Relaxed structures from a DFT study of these cases:
- tetrakis(dimethylamido)zirconium adsorbed on a full inhibitor layer of (dimethylamino)trimethylsilane (bound by SiMe3(NMe2) + H* → SiC3H9* + C2H7N; 2.8 per nm²) on amorphous SiO2 with 4.1 OH per nm²
- the reaction O-H* + Zr(NMe2)4 → O-Zr(NMe2)3* + HNMe2 (Zr(NMe2)4 = tetrakis(dimethylamido)zirconium) at a full inhibitor layer of (dimethylamino)trimethylsilane (bound by SiMe3(NMe2) + H* → SiC3H9* + C2H7N; 2.8 per nm²) on amorphous SiO2 with 4.1 OH per nm²
- the reaction O-[C3H9Si]* + Zr(NMe2)4 → O-Zr(NMe2)3* + [C3H9Si]NMe2 (Zr(NMe2)4 = tetrakis(dimethylamido)zirconium) at a full inhibitor layer of (dimethylamino)trimethylsilane (bound by SiMe3(NMe2) + H* → SiC3H9* + C2H7N; 2.8 per nm²) on amorphous SiO2 with 4.1 OH per nm²
- tetrakis(dimethylamido)zirconium adsorbed on a full inhibitor layer of (dimethylamino)trimethylsilane (bound by SiMe3(NMe2) + H* → SiC3H9* + C2H7N; 2.8 per nm²), less one molecule per cell, on amorphous SiO2 with 4.1 OH per nm²
- the reaction O-H* + Zr(NMe2)4 → O-Zr(NMe2)3* + HNMe2 (Zr(NMe2)4 = tetrakis(dimethylamido)zirconium) at a full inhibitor layer of (dimethylamino)trimethylsilane (bound by SiMe3(NMe2) + H* → SiC3H9* + C2H7N; 2.8 per nm²), less one molecule per cell, on amorphous SiO2 with 4.1 OH per nm²
- the reaction O-[C3H9Si]* + Zr(NMe2)4 → O-Zr(NMe2)3* + [C3H9Si]NMe2 (Zr(NMe2)4 = tetrakis(dimethylamido)zirconium) at a full inhibitor layer of (dimethylamino)trimethylsilane (bound by SiMe3(NMe2) + H* → SiC3H9* + C2H7N; 2.8 per nm²), less one molecule per cell, on amorphous SiO2 with 4.1 OH per nm²

They can include metastable forms and reference structures, such as a clean host or a free molecule. Learned potentials proposed many of the starting structures, and made any amorphous part.

A slab (C15H53N3O60Si32Zr), relaxed in r2SCAN+rVV10 with the first 34 atoms held:
164
Lattice="12.0481 0 0 -0.1842 12.0409 0 0 0 32.5" pbc="T T F"
H 6.495 8.504 6
H 1.397 2.37 6.221
H 5.891 4.253 6.189
H 11.44 11.547 6.236
O 0.269 11.591 6.618
O 0.771 2.226 6.933
O 8.161 3.645 7.092
H 10.633 4.226 7.212
Si 6.606 3.958 7.436
Si 6.571 8.685 7.449
Si 0.771 0.764 7.654
O 7.192 10.182 7.744
H 2.94 4.14 7.884
Si 9.444 3.98 8.027
O 5.941 2.668 8.148
O 7.549 7.546 8.092
O 5.076 8.57 8.086
O 2.237 0.405 8.21
O 6.488 5.182 8.481
O 9.145 0.083 8.704
O 11.695 0.874 8.784
O 9.067 5.368 8.81
O 3.884 10.753 8.875
O 9.703 2.679 8.951
Si 7.654 6.183 8.968
Si 7.948 10.878 9.001
Si 3.326 0.06 9.347
Si 10.2 1.178 9.301
Si 4.285 9.267 9.312
O 8.806 9.659 9.647
O 2.968 8.441 9.835
O 6.863 11.426 10.101
O 5.329 9.28 10.562
O 2.308 11.819 10.685
Si 3.008 4.304 9.329
O 3.011 5.899 9.472
O 4.469 1.164 9.662
Si 5.356 2.518 9.659
O 4.374 3.747 9.986
O 1.795 3.609 10.149
O 7.308 6.459 10.52
Si 2.849 7.026 10.586
O 6.536 2.64 10.77
O 10.347 1.11 10.907
Si 9.225 9.481 11.202
O 1.411 6.792 11.304
O 10.711 10.028 11.434
O 11.742 3.296 11.565
O 4.137 7.039 11.59
Si 1.311 3.334 11.673
O 9.029 7.968 11.713
Si 7.121 11.468 11.718
O 9.039 3.185 11.753
Si 10.457 2.385 11.917
Si 4.981 8.403 11.921
Si 7.6 2.457 11.974
Si 7.694 7.078 11.952
Si 2.018 0.309 12.132
O 7.901 0.874 12.066
O 8.216 10.365 12.085
O 1.976 1.941 12.208
O 0.343 11.827 12.382
O 6.419 7.951 12.532
O 1.745 4.587 12.645
Si 1.196 6.125 12.777
Si 11.391 10.635 12.77
O 5.926 11.194 12.783
O 3.992 9.253 12.877
O 8.034 5.952 13.045
O 2.801 11.664 13.241
O 0.167 9.365 13.345
O 10.71 1.874 13.416
O 11.759 6.067 13.427
O 7.074 2.849 13.458
O 1.933 7.238 13.728
O 10.28 11.297 13.756
Si 3.368 10.309 13.939
Si 1.121 8.531 14.349
Si 10.234 0.723 14.447
Si 5.949 11.291 14.43
Si 8.401 6.046 14.634
O 6.115 0.813 14.814
O 8.696 1.111 14.811
Si 7.291 1.913 14.783
H 4.317 3.303 14.75
O 9.754 6.925 14.811
O 2.235 9.581 14.845
H 5.116 4.873 14.93
H 6.643 7.389 14.871
Si 11.301 6.503 14.951
O 4.538 10.709 14.961
O 7.143 10.491 15.127
H 0.776 3.215 15.183
O 8.775 4.642 15.303
H 1.878 1.835 15.374
O 7.142 6.749 15.39
O 0.109 7.866 15.43
H 9.617 9.278 15.385
C 4.592 4.08 15.469
H 8.1 4.073 15.719
O 11.109 0.72 15.777
H 3.263 6.897 15.762
C 1.228 2.535 15.908
H 3.662 4.5 15.86
O 7.074 2.83 16.1
O 11.71 5.495 16.117
C 9.516 9.661 16.399
H 3.88 8.365 16.531
H 10.243 10.467 16.521
H 1.858 3.134 16.568
C 3.508 7.35 16.724
Si 7.785 10.272 16.662
Si 5.654 3.385 16.828
Si 11.963 1.632 16.866
H 4.611 1.144 17
H 10.228 3.364 16.964
H 9.802 8.854 17.072
H 4.341 6.78 17.165
H 6.629 8.109 17.179
H 8.662 0.568 17.252
H 6.659 5.53 17.547
H 1.149 11.757 17.528
N 2.359 7.361 17.596
C 6.683 9.107 17.611
C 7.783 11.864 17.635
H 6.973 0.271 17.682
C 4.801 1.972 17.686
C 10.772 2.776 17.709
Zr 0.513 6.486 17.721
H 5.67 9.515 17.671
C 0.664 0.404 18.052
H 3.835 2.308 18.073
C 6.231 4.66 18.051
H 9.903 5.823 18.148
H 2.787 4.637 18.189
H 10.054 2.227 18.323
H 11.312 3.484 18.342
H 8.999 7.331 18.312
H 5.381 1.599 18.532
H 11.745 11.852 18.533
H 7.056 9.012 18.635
H 6.992 4.232 18.708
H 5.405 5.007 18.677
C 9.829 6.747 18.735
N 11.083 7.484 18.712
H 8.079 11.628 18.663
H 1.239 0.898 18.839
H 2.886 9.007 18.83
C 2.666 7.931 18.893
H 2.06 3.258 19.035
C 2.22 4.348 19.08
N 0.97 5.068 19.157
H 10.228 9.346 19.224
H 3.528 7.435 19.365
H -0.073 9.231 19.449
C 11.041 8.672 19.531
H 1.818 7.816 19.585
H 9.543 6.465 19.759
H 2.861 4.54 19.956
C 0.275 4.751 20.384
H 0.039 3.677 20.458
H 11.386 5.303 20.455
H 10.878 8.427 20.59
H 0.886 5.002 21.265

A slab (C17H60N4O60Si32Zr), relaxed in r2SCAN+rVV10 with the first 34 atoms held:
174
Lattice="12.0481 0 0 -0.1842 12.0409 0 0 0 30" pbc="T T F"
H 6.495 8.504 6
H 1.397 2.37 6.221
H 5.891 4.253 6.189
H 11.44 11.547 6.236
O 0.269 11.591 6.618
O 0.771 2.226 6.933
O 8.161 3.645 7.092
H 10.633 4.226 7.212
Si 6.606 3.958 7.436
Si 6.571 8.685 7.449
Si 0.771 0.764 7.654
O 7.192 10.182 7.744
H 2.94 4.14 7.884
Si 9.444 3.98 8.027
O 5.941 2.668 8.148
O 7.549 7.546 8.092
O 5.076 8.57 8.086
O 2.237 0.405 8.21
O 6.488 5.182 8.481
O 9.145 0.083 8.704
O 11.695 0.874 8.784
O 9.067 5.368 8.81
O 3.884 10.753 8.875
O 9.703 2.679 8.951
Si 7.654 6.183 8.968
Si 7.948 10.878 9.001
Si 3.326 0.06 9.346
Si 10.2 1.178 9.301
Si 4.285 9.267 9.312
O 8.806 9.659 9.647
O 2.968 8.441 9.835
O 6.863 11.426 10.101
O 5.329 9.28 10.562
O 2.308 11.819 10.685
Si 3.013 4.311 9.33
O 3.011 5.905 9.476
O 4.467 1.167 9.662
Si 5.356 2.52 9.658
O 4.38 3.753 9.985
O 1.805 3.62 10.158
O 7.288 6.468 10.508
Si 2.834 7.029 10.593
O 6.54 2.639 10.764
O 10.342 1.101 10.907
Si 9.218 9.489 11.21
O 1.39 6.777 11.304
O 10.694 10.043 11.484
O 11.75 3.282 11.551
O 4.119 7.048 11.601
O 9.052 3.189 11.721
Si 1.316 3.336 11.678
O 9.018 7.97 11.706
Si 7.119 11.476 11.716
Si 10.461 2.381 11.909
Si 7.681 7.082 11.936
Si 4.973 8.408 11.923
Si 7.614 2.465 11.96
Si 2.009 0.317 12.128
O 7.903 0.88 12.072
O 8.211 10.373 12.093
O 1.999 1.951 12.213
O 0.311 11.888 12.347
O 6.411 7.947 12.532
O 1.714 4.589 12.666
Si 1.173 6.13 12.792
Si 11.397 10.682 12.795
O 5.917 11.197 12.766
O 4.001 9.266 12.885
O 8.016 5.925 13
O 0.246 9.447 13.333
O 2.751 11.64 13.252
O 10.701 1.897 13.418
O 7.118 2.88 13.444
O 11.75 6.069 13.494
O 1.924 7.257 13.704
O 10.335 11.337 13.846
Si 3.369 10.31 13.956
H 4.573 2.965 14.304
Si 1.139 8.549 14.339
Si 5.955 11.305 14.411
Si 10.255 0.783 14.501
H 4.795 4.687 14.631
Si 8.354 6.062 14.585
O 9.663 7.025 14.723
O 6.142 0.832 14.765
Si 7.303 1.945 14.774
H 6.518 7.288 14.796
O 8.712 1.156 14.857
Si 11.214 6.649 14.942
O 2.285 9.536 14.885
O 4.538 10.756 14.957
C 4.467 3.739 15.067
O 7.14 10.496 15.118
H 3.402 3.821 15.289
O 8.806 4.684 15.294
O 7.052 6.686 15.326
O 0.07 7.928 15.385
H 8.122 4.127 15.721
O 11.106 0.906 15.832
H 1.826 5.483 15.921
H 9.456 8.854 15.996
H 2.06 0.18 16.111
O 7.002 2.885 16.063
O 11.366 5.626 16.206
H 2.887 6.89 16.161
H 1.112 3.115 16.389
H 10.567 5.096 16.38
H 10.033 10.47 16.385
Si 5.435 3.288 16.598
C 2.46 5.996 16.647
C 9.346 9.681 16.696
Si 7.591 10.268 16.723
H 4.515 0.97 16.839
H 0.905 10.895 16.758
H 3.308 5.338 16.87
C 1.252 11.911 16.954
H 6.531 8.043 17.104
Si 0.007 1.034 17.177
H 8.315 0.596 17.325
C 0.581 2.797 17.289
H 11.759 3.446 17.412
H 5.881 5.611 17.408
H 5.392 9.37 17.395
C 4.599 1.865 17.457
H 8.224 5.776 17.466
C 6.43 9.047 17.514
H 6.614 0.221 17.63
H 3.583 2.192 17.702
H 9.663 9.329 17.681
C 7.444 11.864 17.671
C 5.678 4.634 17.848
N 1.723 6.321 17.831
H 1.89 11.876 17.841
H 9.182 7.169 17.983
H 1.233 2.953 18.151
H 9.012 3.453 18.207
H 0.885 8.947 18.241
C 8.828 6.181 18.288
H 5.088 1.604 18.398
H 2.966 7.951 18.39
H 6.515 4.373 18.5
H 4.79 4.716 18.478
H 6.638 8.991 18.586
H 10.385 11.666 18.583
C 11.019 0.615 18.663
N 9.935 5.325 18.657
Zr 11.911 6.102 18.736
H 11.586 9.992 18.684
H 7.672 11.667 18.723
H 10.21 1.336 18.783
C 2.583 6.999 18.788
C 9.472 4.015 19.042
C 0.176 9.174 19.039
H 8.13 6.329 19.132
H 3.454 6.39 19.071
H 10.302 3.421 19.431
N 11.435 8.008 19.373
H 11.624 0.635 19.574
H 2.329 4.398 19.691
H 2.042 7.228 19.716
H 8.706 4.071 19.836
H 0.741 9.56 19.903
H 9.744 9.099 20.03
N 0.418 4.945 20.359
C 10.442 8.317 20.377
C 1.684 4.279 20.564
H 9.85 7.433 20.623
H 1.548 3.199 20.739
H 10.899 8.69 21.307
H 2.223 4.675 21.44
H 10.649 5.279 21.359
C 11.616 4.799 21.522
H 11.424 3.738 21.753
H 0.023 5.246 22.419

A slab (C17H60N4O60Si32Zr), relaxed in r2SCAN+rVV10 with the first 34 atoms held:
174
Lattice="12.0481 0 0 -0.1842 12.0409 0 0 0 30" pbc="T T F"
H 6.495 8.504 6
H 1.397 2.37 6.221
H 5.891 4.253 6.189
H 11.44 11.547 6.236
O 0.269 11.591 6.618
O 0.771 2.226 6.933
O 8.161 3.645 7.092
H 10.633 4.226 7.212
Si 6.606 3.958 7.436
Si 6.571 8.685 7.449
Si 0.771 0.764 7.654
O 7.192 10.182 7.744
H 2.94 4.14 7.884
Si 9.444 3.98 8.027
O 5.941 2.668 8.148
O 7.549 7.546 8.092
O 5.076 8.57 8.086
O 2.237 0.405 8.21
O 6.488 5.182 8.481
O 9.145 0.083 8.704
O 11.695 0.874 8.784
O 9.067 5.368 8.81
O 3.884 10.753 8.875
O 9.703 2.679 8.951
Si 7.654 6.183 8.968
Si 7.948 10.878 9.001
Si 3.326 0.06 9.346
Si 10.2 1.178 9.301
Si 4.285 9.267 9.312
O 8.806 9.659 9.647
O 2.968 8.441 9.835
O 6.863 11.426 10.101
O 5.329 9.28 10.562
O 2.308 11.819 10.685
Si 3.014 4.302 9.326
O 3.042 5.898 9.45
O 4.471 1.161 9.661
Si 5.355 2.515 9.656
O 4.374 3.74 9.99
O 1.796 3.615 10.147
O 7.285 6.457 10.513
Si 2.862 7.019 10.567
O 6.538 2.634 10.762
O 10.334 1.1 10.907
Si 9.211 9.478 11.212
O 1.415 6.777 11.255
O 11.734 3.276 11.545
O 10.69 10.016 11.505
O 4.14 7.036 11.582
O 9.035 3.187 11.741
Si 1.302 3.325 11.665
O 9.007 7.96 11.704
Si 7.112 11.473 11.721
Si 10.446 2.378 11.911
Si 7.668 7.08 11.94
Si 4.971 8.405 11.918
Si 7.597 2.46 11.969
Si 1.994 0.294 12.13
O 7.898 0.877 12.074
O 8.201 10.365 12.092
O 1.968 1.929 12.201
O 0.309 11.835 12.372
O 6.41 7.964 12.531
O 1.706 4.583 12.639
Si 1.175 6.13 12.728
Si 11.376 10.646 12.829
O 5.917 11.209 12.787
O 3.986 9.254 12.874
O 7.975 5.944 13.036
O 11.71 6.145 13.307
O 2.738 11.62 13.259
O 10.686 1.89 13.42
O 7.068 2.868 13.446
O 0.179 9.402 13.42
O 1.933 7.216 13.688
O 10.3 11.329 13.85
Si 3.351 10.281 13.955
Si 1.123 8.479 14.362
Si 5.931 11.314 14.434
Si 10.217 0.776 14.495
H 4.245 3.506 14.63
Si 8.338 6.136 14.611
H 5.217 4.978 14.744
O 9.693 7.024 14.713
O 6.09 0.841 14.812
O 8.671 1.156 14.842
Si 7.259 1.946 14.784
Si 11.227 6.535 14.835
H 6.618 7.524 14.848
H 1.868 1.991 14.883
O 2.269 9.493 14.88
O 4.519 10.728 14.957
H 0.732 3.31 15.221
O 7.124 10.525 15.155
C 4.608 4.275 15.317
O 8.717 4.755 15.353
O 7.1 6.867 15.361
O 0.111 7.755 15.403
C 1.345 2.53 15.676
H 8.036 4.143 15.707
H 3.736 4.82 15.689
O 11.052 0.891 15.846
O 11.372 5.272 15.831
H 10.55 4.756 15.872
O 7.014 2.912 16.065
H 9.408 8.76 16.147
H 2.102 3.032 16.283
H 1.616 11.493 16.306
H 10.028 10.392 16.38
Si 0.319 1.388 16.723
Si 5.578 3.541 16.723
H 1.928 6.255 16.746
C 9.32 9.654 16.763
Si 7.594 10.321 16.761
H 4.355 1.38 16.882
H 6.312 8.21 17.124
C 1.098 11.903 17.176
H 8.535 0.588 17.367
H 6.649 5.643 17.473
H 2.396 8.601 17.539
H 6.784 0.422 17.556
C 4.631 2.182 17.57
C 6.365 9.192 17.592
H 5.365 9.634 17.583
H 0.441 11.121 17.563
C 7.555 11.949 17.673
H 1.046 5.167 17.817
C 1.79 5.964 17.799
H 9.631 9.399 17.781
H 2.039 0.074 17.936
H 9.4 5.255 17.907
H 9.995 6.914 17.933
H 3.71 2.598 17.988
H 11.176 3.176 17.953
C 6.135 4.81 17.955
H 2.754 5.555 18.149
C 11.707 2.261 18.228
H 5.197 1.752 18.399
H 5.277 5.221 18.494
C 9.547 6.127 18.559
N 1.372 7.08 18.611
C 2.317 8.174 18.55
H 6.655 9.045 18.636
H 6.811 4.368 18.692
H 7.683 11.744 18.74
H 11.014 1.623 18.783
H 0.464 2.548 18.909
H 8.549 6.483 18.861
H 3.328 7.858 18.854
H 2.02 8.991 19.219
H 10.854 11.048 19.393
N 10.394 5.821 19.693
H 0.398 10.395 19.794
Zr 11.844 7.251 19.929
H 8.84 9.713 19.947
H 9.739 3.831 19.952
C 11.4 10.407 20.106
N 10.852 9.073 20.155
C 9.857 4.768 20.517
H 9.052 8.096 20.64
C 9.478 9.103 20.609
H 8.864 5.029 20.918
H 2.421 5.944 21.058
H 11.351 10.907 21.087
H 10.523 4.572 21.359
H 9.389 9.538 21.617
N 0.643 6.807 21.748
C 1.922 6.183 21.999
H 1.813 5.251 22.574
H 2.589 6.84 22.58
H 11.047 7.623 22.773
C -0.036 7.152 22.979
H 11.823 6.263 23.6
H 0.551 7.855 23.589

A slab (C17H60N4O60Si32Zr), relaxed in r2SCAN+rVV10 with the first 34 atoms held:
174
Lattice="12.0481 0 0 -0.1842 12.0409 0 0 0 30" pbc="T T F"
H 6.495 8.504 6
H 1.397 2.37 6.221
H 5.891 4.253 6.189
H 11.44 11.547 6.236
O 0.269 11.591 6.618
O 0.771 2.226 6.933
O 8.161 3.645 7.092
H 10.633 4.226 7.212
Si 6.606 3.958 7.436
Si 6.571 8.685 7.449
Si 0.771 0.764 7.654
O 7.192 10.182 7.744
H 2.94 4.14 7.884
Si 9.444 3.98 8.027
O 5.941 2.668 8.148
O 7.549 7.546 8.092
O 5.076 8.57 8.086
O 2.237 0.405 8.21
O 6.488 5.182 8.481
O 9.145 0.083 8.704
O 11.695 0.874 8.784
O 9.067 5.368 8.81
O 3.884 10.753 8.875
O 9.703 2.679 8.951
Si 7.654 6.183 8.968
Si 7.948 10.878 9.001
Si 3.326 0.06 9.346
Si 10.2 1.178 9.301
Si 4.285 9.267 9.312
O 8.806 9.659 9.647
O 2.968 8.441 9.835
O 6.863 11.426 10.101
O 5.329 9.28 10.562
O 2.308 11.819 10.685
Si 3.017 4.301 9.324
O 3.066 5.898 9.435
O 4.473 1.157 9.66
Si 5.356 2.512 9.655
O 4.371 3.733 9.993
O 1.794 3.627 10.147
O 7.289 6.453 10.515
Si 2.872 7.013 10.554
O 6.542 2.635 10.756
O 10.333 1.1 10.908
O 1.419 6.761 11.224
Si 9.205 9.48 11.215
O 11.733 3.273 11.549
O 10.68 10.023 11.517
O 4.143 7.033 11.577
O 9.034 3.188 11.746
Si 1.301 3.324 11.664
O 9.005 7.961 11.707
Si 7.107 11.476 11.721
Si 10.445 2.376 11.916
Si 7.669 7.075 11.944
Si 4.971 8.402 11.917
Si 7.595 2.463 11.967
Si 1.99 0.291 12.13
O 7.895 0.879 12.076
O 8.19 10.363 12.094
O 1.966 1.927 12.192
O 0.306 11.829 12.38
O 6.409 7.959 12.532
O 1.706 4.582 12.638
Si 1.177 6.131 12.701
Si 11.364 10.65 12.845
O 5.904 11.221 12.78
O 3.988 9.25 12.875
O 7.98 5.944 13.045
O 11.707 6.16 13.26
O 2.736 11.615 13.254
O 10.679 1.89 13.427
O 7.05 2.879 13.436
O 0.149 9.399 13.448
O 1.932 7.225 13.654
O 10.291 11.339 13.864
Si 3.346 10.276 13.953
Si 1.118 8.469 14.357
Si 5.916 11.328 14.426
Si 10.19 0.786 14.504
Si 8.343 6.14 14.622
H 4.209 3.539 14.679
O 9.711 7.007 14.716
O 6.061 0.857 14.802
O 8.642 1.168 14.83
Si 7.232 1.961 14.778
H 5.156 5.027 14.815
Si 11.241 6.504 14.803
H 6.629 7.539 14.826
H 1.928 1.645 14.907
O 2.262 9.487 14.873
O 4.511 10.73 14.955
H 0.899 3.075 15.116
O 7.118 10.549 15.14
C 4.568 4.298 15.379
O 8.713 4.768 15.384
O 7.111 6.895 15.357
O 0.133 7.706 15.399
C 1.436 2.284 15.644
H 8.029 4.153 15.727
O 11.416 5.199 15.741
H 10.586 4.702 15.826
H 3.692 4.818 15.777
O 10.988 0.915 15.877
H 9.436 8.879 16.008
O 6.991 2.926 16.059
H 2.221 2.764 16.231
H 10.03 10.459 16.527
H 1.202 11.172 16.476
Si 0.288 1.325 16.748
C 9.307 9.67 16.745
Si 7.579 10.335 16.746
Si 5.577 3.556 16.755
H 4.365 1.39 16.952
H 2.3 7.849 17.175
H 6.349 8.197 17.163
C 0.889 11.783 17.327
H 8.512 0.598 17.371
H 6.756 0.434 17.515
H 6.668 5.657 17.481
H 5.327 9.614 17.457
C 4.653 2.198 17.628
H 10.499 6.605 17.639
C 6.338 9.21 17.565
H 1.094 5.705 17.684
H 9.555 9.257 17.729
C 7.523 11.961 17.66
H 11.414 3.355 17.815
H 8.755 6.883 17.767
H 0.208 11.179 17.936
H 1.782 11.988 17.924
C 6.155 4.829 17.973
H 3.739 2.614 18.065
C 11.775 2.387 18.171
C 2.279 8.084 18.249
C 9.636 6.49 18.298
H 2.207 9.169 18.348
H 5.239 1.776 18.447
H 9.469 5.409 18.444
H 5.301 5.247 18.514
H 6.556 9.148 18.635
H 10.975 1.911 18.741
H 6.834 4.392 18.709
C 1.188 5.997 18.739
H 3.248 7.765 18.666
H 7.622 11.762 18.731
H 0.555 2.58 18.859
N 1.175 7.436 18.912
H 2.107 5.54 19.143
H 0.342 5.531 19.269
H 10.304 11.658 19.448
N 9.86 7.181 19.546
H 9.335 10.237 19.866
H 7.815 7.434 20.02
Zr 11.666 8.001 20.121
C 10.185 10.845 20.182
H 0.736 11.618 20.235
N 11.371 10.032 20.287
C 8.744 7.03 20.452
H 8.553 5.974 20.699
H 1.323 10.106 20.935
C 0.443 10.757 20.853
H 9.927 11.316 21.145
H 8.929 7.558 21.393
H 1.571 6.017 21.604
H 0.22 11.134 21.863
N 0.04 7.381 22.048
C 1.021 6.405 22.464
H 10.668 8.704 22.853
H 0.557 5.549 22.979
H 1.756 6.838 23.16
C 11.366 7.925 23.177
H 10.783 7.154 23.707
H -0.003 8.381 23.914

A slab (C9H36O60Si32), relaxed in r2SCAN+rVV10 with the first 34 atoms held:
137
Lattice="12.0481 0 0 -0.1842 12.0409 0 0 0 27.5" pbc="T T F"
H 6.495 8.504 6
H 1.397 2.37 6.221
H 5.891 4.253 6.189
H 11.44 11.547 6.235
O 0.269 11.591 6.618
O 0.771 2.226 6.933
O 8.161 3.645 7.092
H 10.633 4.226 7.212
Si 6.606 3.958 7.436
Si 6.571 8.685 7.449
Si 0.771 0.764 7.654
O 7.192 10.182 7.743
H 2.94 4.14 7.884
Si 9.444 3.98 8.027
O 5.941 2.668 8.148
O 7.549 7.546 8.092
O 5.076 8.57 8.086
O 2.237 0.405 8.21
O 6.488 5.182 8.481
O 9.145 0.083 8.704
O 11.695 0.874 8.784
O 9.067 5.368 8.81
O 3.884 10.753 8.875
O 9.703 2.679 8.951
Si 7.654 6.183 8.968
Si 7.948 10.878 9
Si 3.326 0.06 9.347
Si 10.2 1.178 9.301
Si 4.285 9.267 9.312
O 8.806 9.659 9.647
O 2.968 8.441 9.835
O 6.863 11.426 10.101
O 5.329 9.28 10.562
O 2.308 11.819 10.685
Si 3.011 4.301 9.327
O 3.035 5.897 9.453
O 4.472 1.161 9.661
Si 5.356 2.516 9.657
O 4.372 3.74 9.989
O 1.794 3.612 10.148
O 7.288 6.454 10.515
Si 2.859 7.019 10.569
O 6.54 2.64 10.763
O 10.336 1.098 10.907
Si 9.211 9.478 11.212
O 1.414 6.779 11.261
O 10.692 10.009 11.501
O 11.737 3.273 11.558
O 4.138 7.037 11.583
O 9.041 3.185 11.748
Si 1.304 3.324 11.669
O 9.006 7.96 11.706
Si 7.114 11.475 11.72
Si 10.45 2.37 11.918
Si 7.669 7.077 11.943
Si 4.97 8.405 11.919
Si 7.6 2.463 11.968
Si 1.993 0.293 12.13
O 7.898 0.879 12.07
O 8.203 10.367 12.092
O 1.97 1.928 12.202
O 0.308 11.83 12.368
O 6.408 7.961 12.532
O 1.716 4.582 12.639
Si 1.185 6.129 12.735
Si 11.382 10.634 12.824
O 5.915 11.215 12.783
O 3.988 9.256 12.877
O 7.981 5.947 13.044
O 11.725 6.136 13.326
O 2.737 11.62 13.257
O 10.689 1.871 13.425
O 7.073 2.872 13.446
O 0.191 9.39 13.409
O 1.947 7.216 13.689
O 10.304 11.308 13.849
Si 3.35 10.285 13.956
Si 1.134 8.477 14.362
Si 5.926 11.323 14.428
Si 10.212 0.753 14.493
Si 8.349 6.154 14.618
H 4.292 3.499 14.671
O 9.711 7.03 14.712
O 6.083 0.85 14.808
O 8.664 1.135 14.824
Si 7.263 1.943 14.78
H 5.214 5.002 14.803
H 6.623 7.536 14.813
H 1.886 1.766 14.941
Si 11.242 6.536 14.853
O 2.269 9.5 14.884
O 4.517 10.739 14.956
O 7.119 10.532 15.147
H 0.842 3.178 15.202
C 4.63 4.271 15.367
O 8.725 4.786 15.385
O 7.114 6.907 15.352
O 0.13 7.758 15.411
C 1.39 2.375 15.701
H 8.052 4.153 15.713
H 3.741 4.781 15.748
O 11.024 0.858 15.858
H 10.566 4.776 15.919
O 11.39 5.286 15.864
O 7.044 2.904 16.067
H 9.324 8.705 16.174
H 2.171 2.842 16.304
H 9.983 10.308 16.491
H 1.264 11.236 16.576
Si 0.262 1.359 16.772
Si 5.632 3.546 16.756
C 9.234 9.581 16.813
Si 7.532 10.304 16.763
H 4.436 1.376 16.97
H 6.206 8.221 17.114
H 8.489 0.572 17.319
C 0.939 11.876 17.4
H 6.753 5.637 17.47
H 5.251 9.671 17.462
H 6.753 0.397 17.616
C 4.696 2.201 17.637
C 6.242 9.218 17.552
C 7.532 11.931 17.676
H 11.203 3.309 17.824
H 9.48 9.28 17.836
H 2.012 0.1 17.979
H 3.766 2.616 18.035
C 6.228 4.819 17.965
H 0.285 11.283 18.045
C 11.623 2.366 18.178
H 5.26 1.803 18.482
H 5.383 5.252 18.507
H 6.458 9.104 18.618
H 10.84 1.818 18.707
H 6.9 4.369 18.7
H 7.729 11.731 18.734
H 0.357 2.61 18.901
